Relaxed structures: Pm-3m NdB6(111) on Fm-3m Cu(111)

4 cells of NdB6(111) on 21 of Cu(111), with [1-10] along [4-51]; the film is strained by −0.9% and −0.9% in the plane and +0.8% along its normal. The learned potential PET-MAD placed the film on the substrate, for up to three pairs of terminations. DFT then relaxed up to 6 Å on each side of the interface, with the rest of the substrate held and the rest of the film rigid, and the same atoms of each slab alone.

The interface (120 B, 126 Cu and 20 Nd atoms), relaxed in r2SCAN+rVV10:
266
Lattice="-3.7859 10.929 0 -7.5718 -8.7432 0 0 0 35.84" pbc="T T F"
Cu -7.571 -5.834 6.641
Cu -8.833 -3.648 6.641
Cu -6.309 -3.648 6.641
Cu -3.785 -3.648 6.641
Cu -7.571 -1.462 6.641
Cu -5.047 -1.462 6.641
Cu -2.523 -1.462 6.641
Cu -8.833 0.724 6.641
Cu -6.309 0.724 6.641
Cu -3.785 0.724 6.641
Cu -1.261 0.724 6.641
Cu -10.095 2.91 6.641
Cu -7.571 2.91 6.641
Cu -5.047 2.91 6.641
Cu -2.523 2.909 6.641
Cu -8.833 5.095 6.641
Cu -6.309 5.095 6.641
Cu -3.785 5.095 6.641
Cu -5.047 7.281 6.641
Cu -2.523 7.281 6.641
Cu -3.785 9.467 6.641
Cu -7.572 -7.291 8.668
Cu -6.31 -5.106 8.668
Cu -7.572 -2.92 8.668
Cu -5.048 -2.92 8.668
Cu -8.834 -0.734 8.668
Cu -6.31 -0.734 8.668
Cu -3.786 -0.734 8.668
Cu -1.262 -0.734 8.668
Cu -10.096 1.452 8.668
Cu -7.572 1.452 8.668
Cu -5.048 1.452 8.668
Cu -2.524 1.452 8.668
Cu -8.834 3.638 8.668
Cu -6.31 3.638 8.668
Cu -3.786 3.638 8.668
Cu -1.262 3.638 8.668
Cu -7.572 5.824 8.668
Cu -5.048 5.824 8.668
Cu -2.524 5.824 8.668
Cu -6.31 8.009 8.668
Cu -3.786 8.009 8.668
Cu -6.305 -6.555 10.701
Cu -7.567 -4.369 10.701
Cu -5.043 -4.369 10.701
Cu -8.829 -2.184 10.701
Cu -6.305 -2.184 10.701
Cu -3.781 -2.184 10.701
Cu -10.091 0.002 10.701
Cu -7.567 0.002 10.701
Cu -5.043 0.002 10.701
Cu -2.519 0.002 10.701
Cu -11.353 2.188 10.701
Cu -8.829 2.188 10.701
Cu -6.305 2.188 10.701
Cu -3.781 2.188 10.701
Cu -1.257 2.188 10.701
Cu -7.567 4.374 10.701
Cu -5.043 4.374 10.701
Cu -2.519 4.374 10.701
Cu -6.305 6.559 10.701
Cu -3.781 6.56 10.701
Cu -5.043 8.745 10.701
Cu -7.563 -1.464 12.719
Cu -5.026 -1.45 12.713
Cu -8.855 0.736 12.723
Cu -6.306 0.756 12.721
Cu -7.585 2.948 12.716
Cu -2.54 7.271 12.717
Cu -7.549 -5.826 12.75
Cu -5.039 -5.809 12.782
Cu -8.827 -3.627 12.761
Cu -6.307 -3.643 12.766
Cu -3.773 -3.645 12.784
Cu -2.524 -1.463 12.779
Cu -3.802 0.741 12.761
Cu -1.276 0.715 12.752
Cu -10.095 2.909 12.762
Cu -5.046 2.933 12.765
Cu -2.535 2.944 12.75
Cu -6.314 5.129 12.788
Cu -3.802 5.113 12.783
Cu -5.067 7.285 12.787
Cu -3.799 9.478 12.768
Cu -8.85 -0.776 14.684
Cu -6.25 -0.71 14.682
Cu -7.607 1.509 14.687
Cu -7.591 -7.332 14.758
Cu -8.779 -5.087 14.756
Cu -7.53 -2.908 14.846
Cu -5.005 -2.862 14.773
Cu -3.767 -0.698 14.813
Cu -2.555 1.507 14.753
Cu -8.862 3.65 14.818
Cu -6.365 3.659 14.777
Cu -2.507 5.808 14.822
Cu -3.763 7.962 14.777
Cu -6.265 -5.075 14.86
Cu -1.264 -0.771 14.865
Cu -10.115 1.43 14.852
Cu -5.065 1.5 14.853
Cu -3.82 3.677 14.865
Cu -5.074 5.823 14.919
Cu -7.567 5.864 14.922
Cu -6.283 8.003 14.92
Cu -7.563 0.006 16.514
Cu -1.266 2.189 16.724
Cu -6.437 -6.581 16.815
Cu -6.301 -2.018 16.809
Cu -9.945 -0.077 16.81
Cu -2.494 0.132 16.806
Cu -6.453 2.113 16.816
Cu -2.43 4.286 16.818
Cu -5.038 -4.125 16.917
Cu -8.795 -2.208 16.886
Cu -3.606 -2.03 16.917
Cu -5.039 0.051 16.882
Cu -8.876 2.175 16.888
Cu -5.264 4.268 16.917
Cu -7.793 4.458 16.919
Cu -3.744 6.333 16.923
Cu -4.832 8.62 16.92
Cu -7.523 -4.355 16.96
Cu -3.822 2.231 16.976
Cu -3.804 10.889 16.967
Cu -6.31 6.564 17.154
B -8.056 -7.19 18.623
B -8.654 -5.544 18.616
B -4.869 -1.276 18.595
B -2.213 1.86 18.62
B -7.808 2.997 18.592
B -2.47 7.062 18.594
B -4.292 -2.915 18.697
B -5.95 -2.639 18.729
B -6.084 2.756 18.726
B -6.678 4.323 18.698
B -4.18 7.372 18.701
B -3.12 8.676 18.72
Nd -7.577 0.011 19.279
Nd -5.662 -5.454 19.406
Nd -1.917 -1.107 19.399
Nd -3.804 4.412 19.406
B -7.057 -8.055 19.642
B -8.418 -4.244 19.638
B -8.993 -2.564 19.631
B -4.631 0.075 19.627
B -3.46 1.415 19.641
B -9.097 2.529 19.629
B -3.291 -3.7 19.749
B -7.255 -2.95 19.685
B -10.304 1.22 19.676
B -5.165 1.772 19.678
B -6.504 5.583 19.749
B -5.36 6.901 19.755
B -7.482 -3.932 21.122
B -9.188 -3.578 21.099
B -8.033 -2.265 21.101
B -3.659 0.41 21.097
B -5.375 0.753 21.096
B -9.317 1.542 21.098
B -11.036 1.898 21.12
B -4.208 2.064 21.119
B -9.878 3.2 21.098
B -5.552 5.909 21.18
B -7.265 6.237 21.179
B -6.127 7.559 21.177
Nd -1.262 2.198 21.381
Nd -5.065 -2.178 21.46
Nd -6.932 3.282 21.458
Nd -3.155 7.676 21.465
B -5.868 -6.447 22.116
B -4.741 -5.117 22.137
B -6.468 -4.792 22.117
B -2.078 -2.069 22.139
B -7.769 -0.984 22.109
B -0.93 -0.736 22.116
B -2.659 -0.426 22.113
B -6.618 0.336 22.105
B -8.337 0.672 22.106
B -3.972 3.369 22.119
B -2.84 4.714 22.114
B -4.555 5.028 22.138
B -6.644 -5.793 23.544
B -6.812 -0.656 23.537
B -8.531 -0.321 23.537
B -1.707 -0.087 23.545
B -7.382 0.998 23.537
B -3.018 3.714 23.543
B -5.509 -4.468 23.553
B -2.845 -1.408 23.552
B -4.736 4.034 23.551
B -8.715 4.811 23.551
B -3.595 5.359 23.553
B -4.911 9.196 23.55
Nd -8.206 -3.273 24.003
Nd -4.42 1.099 24.003
Nd -10.099 2.191 24.003
Nd -6.313 6.563 24.003
B -7.889 -6.225 24.526
B -5.242 -3.164 24.524
B -4.103 -1.853 24.526
B -5.809 -1.521 24.524
B -9.782 -0.76 24.526
B -1.456 1.208 24.524
B -7.135 2.3 24.524
B -2.024 2.851 24.524
B -5.996 3.611 24.526
B -7.702 3.944 24.524
B -3.349 6.672 24.524
B -3.917 8.315 24.524
B -8.078 -7.209 25.968
B -8.648 -5.559 25.965
B -4.292 -2.838 25.968
B -6.006 -2.506 25.967
B -9.97 -1.745 25.968
B -4.862 -1.187 25.965
B -10.541 -0.094 25.965
B -2.22 1.866 25.967
B -6.185 2.627 25.968
B -7.899 2.959 25.967
B -6.755 4.277 25.965
B -4.113 7.33 25.967
Nd -5.68 -5.462 26.414
Nd -1.895 -1.09 26.414
Nd -7.573 0.003 26.414
Nd -3.788 4.374 26.414
B -7.067 -8.083 26.959
B -8.394 -4.247 26.955
B -3.281 -3.711 26.959
B -7.268 -2.945 26.957
B -8.96 -2.619 26.959
B -4.608 0.124 26.955
B -10.287 1.217 26.955
B -3.482 1.427 26.957
B -5.174 1.753 26.959
B -9.161 2.52 26.957
B -6.501 5.589 26.955
B -5.375 6.891 26.957
B -7.46 -3.916 28.435
B -9.137 -3.594 28.437
B -8.021 -2.306 28.441
B -3.674 0.455 28.435
B -5.351 0.778 28.437
B -9.353 1.548 28.435
B -11.03 1.871 28.437
B -4.235 2.066 28.441
B -9.914 3.158 28.441
B -5.567 5.92 28.435
B -7.244 6.242 28.437
B -6.128 7.53 28.441
Nd -5.058 -2.18 28.781
Nd -1.272 2.192 28.781
Nd -6.951 3.285 28.781
Nd -3.165 7.656 28.781
B -5.856 -6.367 29.203
B -4.805 -5.157 29.205
B -6.382 -4.852 29.198
B -2.07 -1.995 29.203
B -7.749 -0.902 29.203
B -1.019 -0.785 29.205
B -2.596 -0.481 29.198
B -6.698 0.308 29.205
B -8.275 0.612 29.198
B -3.963 3.469 29.203
B -2.912 4.679 29.205
B -4.489 4.984 29.198

The strained slab of Pm-3m NdB6(111) alone (120 B and 20 Nd atoms), relaxed in r2SCAN+rVV10:
140
Lattice="-3.7859 10.929 0 -7.5718 -8.7432 0 0 0 24" pbc="T T F"
B -4.346 -2.78 6.823
B -5.929 -2.475 6.823
B -4.874 -1.256 6.828
B -0.56 1.592 6.823
B -2.143 1.896 6.823
B -6.239 2.685 6.823
B -7.822 2.989 6.823
B -1.088 3.116 6.828
B -6.767 4.209 6.828
B -2.453 7.057 6.823
B -4.036 7.361 6.823
B -2.981 8.581 6.829
Nd -5.681 -5.447 7.362
Nd -1.895 -1.076 7.362
Nd -7.574 0.017 7.362
Nd -3.788 4.389 7.362
B -7.067 -8.071 7.638
B -8.394 -4.246 7.643
B -3.281 -3.699 7.638
B -7.259 -2.934 7.639
B -8.96 -2.606 7.638
B -4.608 0.126 7.643
B -10.287 1.219 7.643
B -3.473 1.437 7.639
B -5.174 1.765 7.639
B -9.152 2.53 7.638
B -6.501 5.591 7.643
B -5.366 6.902 7.639
B -7.441 -3.921 9.096
B -9.158 -3.59 9.096
B -8.013 -2.27 9.096
B -3.655 0.451 9.096
B -5.372 0.782 9.096
B -9.334 1.544 9.096
B -11.051 1.875 9.096
B -4.228 2.101 9.096
B -9.906 3.194 9.096
B -5.548 5.915 9.096
B -7.265 6.247 9.096
B -6.12 7.566 9.096
Nd -5.049 -2.17 9.612
Nd -1.263 2.202 9.612
Nd -6.942 3.295 9.612
Nd -3.156 7.667 9.612
B -5.872 -6.444 10.092
B -4.721 -5.115 10.094
B -6.448 -4.783 10.094
B -2.086 -2.072 10.092
B -7.765 -0.98 10.092
B -0.935 -0.743 10.094
B -2.662 -0.412 10.094
B -6.614 0.35 10.094
B -8.341 0.681 10.094
B -3.979 3.392 10.092
B -2.828 4.721 10.094
B -4.555 5.053 10.094
B -6.635 -5.782 11.519
B -5.491 -4.461 11.521
B -2.849 -1.41 11.519
B -6.809 -0.647 11.518
B -8.528 -0.317 11.519
B -1.705 -0.089 11.521
B -7.384 1.004 11.521
B -3.023 3.725 11.518
B -4.742 4.054 11.519
B -8.702 4.817 11.518
B -3.598 5.375 11.521
B -4.916 9.189 11.518
Nd -8.204 -3.267 11.981
Nd -4.418 1.104 11.981
Nd -10.097 2.197 11.981
Nd -6.311 6.569 11.981
B -7.887 -6.219 12.504
B -5.24 -3.158 12.502
B -4.101 -1.848 12.504
B -5.808 -1.515 12.502
B -9.78 -0.755 12.504
B -1.454 1.213 12.502
B -7.133 2.306 12.502
B -2.022 2.857 12.502
B -5.994 3.617 12.504
B -7.7 3.95 12.502
B -3.347 6.678 12.502
B -3.915 8.321 12.502
B -8.076 -7.204 13.946
B -8.646 -5.553 13.943
B -4.29 -2.832 13.946
B -6.004 -2.5 13.945
B -9.969 -1.739 13.946
B -4.86 -1.182 13.943
B -10.539 -0.089 13.943
B -2.218 1.871 13.945
B -6.183 2.633 13.946
B -7.897 2.964 13.945
B -6.753 4.283 13.943
B -4.111 7.336 13.945
Nd -5.679 -5.456 14.392
Nd -1.893 -1.084 14.392
Nd -7.572 0.009 14.392
Nd -3.786 4.38 14.392
B -7.065 -8.077 14.937
B -8.392 -4.242 14.933
B -3.28 -3.706 14.937
B -7.266 -2.939 14.935
B -8.959 -2.613 14.937
B -4.606 0.13 14.933
B -10.285 1.223 14.933
B -3.48 1.433 14.935
B -5.173 1.759 14.937
B -9.159 2.526 14.935
B -6.499 5.594 14.933
B -5.373 6.897 14.935
B -7.458 -3.91 16.413
B -9.135 -3.588 16.415
B -8.019 -2.3 16.419
B -3.672 0.461 16.413
B -5.349 0.783 16.415
B -9.351 1.554 16.413
B -11.028 1.876 16.415
B -4.234 2.071 16.419
B -9.912 3.164 16.419
B -5.565 5.926 16.413
B -7.242 6.248 16.415
B -6.126 7.536 16.419
Nd -5.056 -2.174 16.759
Nd -1.27 2.198 16.759
Nd -6.949 3.291 16.759
Nd -3.163 7.662 16.759
B -5.854 -6.361 17.181
B -4.803 -5.151 17.183
B -6.38 -4.847 17.176
B -2.068 -1.99 17.181
B -7.747 -0.897 17.181
B -1.018 -0.779 17.183
B -2.594 -0.475 17.176
B -6.696 0.314 17.183
B -8.273 0.618 17.176
B -3.961 3.475 17.181
B -2.91 4.685 17.183
B -4.487 4.989 17.176
